Relaxed surfaces of In3GaN4 (Pmn21)

Miller indices refer to the conventional cell with roughly a = 6.9 Å, b = 6.0 Å, c = 5.6 Å. A slab's termination, or an adsorbate's site, needn't be the most stable one. Unless it was free, the lattice is the bulk crystal's, which may come from another functional.

A (010) slab (4 Ga, 12 In and 16 N atoms), relaxed in r2SCAN+rVV10:
32
Lattice="5.571 0 0 0 6.8861 0 0 0 24.6062" pbc="T T F"
N 4.958 3.443 7.169
N 4.709 0 7.405
In 2.933 3.443 7.461
Ga 2.932 0 7.733
In 5.539 1.725 8.216
In 5.539 5.161 8.216
N 2.117 1.631 8.268
N 2.117 5.255 8.268
In 2.784 1.731 10.388
N 4.938 1.837 10.361
N 4.938 5.049 10.361
In 2.784 5.155 10.388
In 5.54 0 11.313
N 1.926 3.443 11.295
Ga 5.551 3.443 11.273
N 2.133 0 11.464
N 4.919 3.443 13.142
Ga 2.765 0 13.333
N 4.712 0 13.311
In 2.755 3.443 13.293
N 2.152 1.606 14.245
In 5.57 1.712 14.218
In 5.57 5.174 14.218
N 2.152 5.28 14.245
N 4.902 1.812 16.338
N 4.902 5.074 16.338
In 2.754 1.718 16.39
In 2.754 5.168 16.39
Ga 0.147 3.443 16.874
In 0.148 0 17.145
N 1.923 3.443 17.201
N 2.172 0 17.438

A (010) slab (4 Ga, 12 In and 16 N atoms), relaxed in r2SCAN+rVV10:
32
Lattice="5.571 0 0 0 6.8861 0 0 0 24.246" pbc="T T F"
N 4.958 1.825 7.207
N 4.958 5.061 7.207
In 2.927 1.744 7.412
In 2.927 5.142 7.412
Ga 5.532 3.443 8.045
In 5.547 0 8.096
N 1.911 3.443 8.12
N 2.122 0 8.304
N 4.923 3.443 9.972
Ga 2.789 0 10.193
N 4.721 0 10.157
In 2.767 3.443 10.153
N 2.136 1.605 11.08
In 5.541 1.726 11.082
In 5.541 5.16 11.082
N 2.136 5.281 11.08
In 2.755 1.717 13.164
N 4.922 1.838 13.166
N 4.922 5.048 13.166
In 2.755 5.169 13.164
In 5.553 0 14.093
Ga 0.004 3.443 14.053
N 1.935 3.443 14.089
N 2.137 0 14.274
N 4.907 3.443 15.942
N 4.696 0 16.126
Ga 2.746 0 16.201
In 2.762 3.443 16.15
In 0.142 1.699 16.834
In 0.142 5.187 16.834
N 2.172 1.618 17.039
N 2.172 5.268 17.039

A (100) slab (4 Ga, 12 In and 16 N atoms), relaxed in r2SCAN+rVV10 with the first 16 atoms held:
32
Lattice="5.571 0 0 0 5.9649 0 0 0 26.5012" pbc="T T F"
Ga 2.792 1.013 10.613
N 4.737 1.034 10.613
In 5.566 5.022 10.613
N 2.157 5.133 10.613
N 2.163 1.931 12.224
In 5.57 1.971 12.343
In 2.785 3.994 12.326
N 4.949 4.034 12.445
N 4.943 0.832 14.056
In 2.78 0.943 14.056
N 1.951 4.931 14.056
Ga 0.007 4.952 14.056
N 4.949 4.034 15.667
In 5.57 1.971 15.769
In 2.785 3.994 15.786
N 2.163 1.931 15.888
N 4.929 0.865 7.126
N 1.911 4.903 7.135
In 2.88 0.757 7.32
Ga 0.122 5.171 7.459
In 5.559 1.983 8.829
N 4.916 4.026 8.785
In 2.756 3.969 8.852
N 2.145 1.925 8.993
Ga 2.781 1.019 17.54
N 4.728 1.029 17.524
In 5.566 5.029 17.528
N 2.151 5.14 17.527
N 2.157 1.925 19.121
In 0.105 2.127 19.083
In 2.911 3.871 19.077
N 4.955 4.065 19.341

A (110) slab (6 Ga, 18 In and 24 N atoms), relaxed in r2SCAN+rVV10 with the first 16 atoms held:
48
Lattice="5.571 0 0 0 9.1104 0 0 0 27.249" pbc="T T F"
N 2.163 2.482 11.727
In 5.57 2.598 11.679
Ga 2.792 0.663 12.088
N 4.737 0.677 12.103
Ga 0.007 5.845 12.81
N 1.951 5.831 12.795
In 2.785 3.91 13.219
N 4.949 4.026 13.171
N 2.163 0.047 13.836
In 5.57 9.093 13.944
N 4.943 7.053 14.205
In 2.78 7.125 14.289
In 5.566 3.288 15.118
N 2.157 3.361 15.202
In 2.785 1.32 15.463
N 4.949 1.256 15.57
N 2.154 7.689 7.209
In 0.107 7.666 7.333
N 4.704 5.869 7.578
Ga 2.91 6.131 7.855
N 1.934 1.97 8.244
In 2.767 0.083 8.589
N 4.923 0.098 8.642
Ga 0.162 1.807 8.628
In 0.002 5.153 9.364
N 2.153 5.234 9.36
N 4.917 3.138 9.693
In 2.769 3.195 9.72
In 0.004 8.451 10.64
N 2.168 8.584 10.661
N 4.952 6.424 11.047
In 2.787 6.549 10.975
N 2.163 6.401 16.234
In 5.564 6.488 16.188
Ga 2.805 4.59 16.578
N 4.746 4.566 16.636
N 1.937 0.643 17.321
Ga 5.562 0.678 17.361
In 2.788 7.84 17.749
N 4.941 7.962 17.664
N 2.146 3.971 18.377
In 2.923 2.006 18.593
In 5.564 3.847 18.56
N 4.964 1.827 18.762
In 0.119 7.094 19.487
N 2.163 7.314 19.721
In 2.923 5.384 19.81
N 4.962 5.23 20.078

A (120) slab (8 Ga, 24 In and 32 N atoms), relaxed in r2SCAN+rVV10:
64
Lattice="5.571 0 0 0 15.0084 0 0 0 25.129" pbc="T T F"
N 4.939 1.171 7.119
In 2.907 1.319 7.42
N 2.153 3.261 7.475
In 0.11 3.02 7.684
N 4.935 7.172 7.985
In 2.883 7.295 8.169
N 1.9 9.115 8.157
Ga 0.12 8.802 8.481
N 4.702 13.057 8.729
In 5.537 14.964 8.77
N 2.119 14.914 8.868
Ga 2.92 13.208 9.044
In 2.769 3.992 9.387
N 4.922 3.885 9.494
In 5.555 5.931 9.611
N 2.14 6.007 9.729
N 4.914 9.812 9.91
In 2.76 9.906 9.927
In 5.546 11.844 10.194
N 2.123 11.949 10.209
N 4.939 0.91 10.708
In 2.774 0.844 10.779
Ga 5.558 2.743 10.974
N 1.931 2.785 10.971
Ga 2.776 6.744 11.443
N 4.719 6.746 11.442
N 2.148 8.596 11.604
In 5.553 8.701 11.668
N 4.936 12.52 12.196
In 2.776 12.641 12.176
In 5.537 14.605 12.33
N 2.134 14.675 12.461
N 4.919 3.493 12.668
In 2.751 3.562 12.799
N 2.15 5.648 12.933
In 5.562 5.527 12.953
In 2.767 9.467 13.461
N 4.934 9.572 13.525
N 1.934 11.422 13.687
Ga 5.561 11.424 13.686
Ga 2.772 0.416 14.155
N 4.717 0.375 14.158
In 5.559 2.315 14.35
N 2.153 2.249 14.421
N 4.909 6.219 14.92
In 2.76 6.324 14.935
In 5.546 8.262 15.202
N 2.129 8.356 15.219
N 4.926 12.16 15.4
In 2.77 12.237 15.518
N 2.136 14.283 15.635
In 5.554 14.176 15.742
Ga 0.134 4.96 16.085
N 4.905 3.254 16.261
In 2.751 3.204 16.359
N 1.916 5.111 16.4
Ga 2.906 9.366 16.648
N 4.686 9.053 16.972
In 0.098 10.872 16.96
N 2.149 10.996 17.144
In 2.896 0.139 17.445
In 0.121 1.841 17.709
N 4.938 14.907 17.654
N 2.154 1.989 18.01
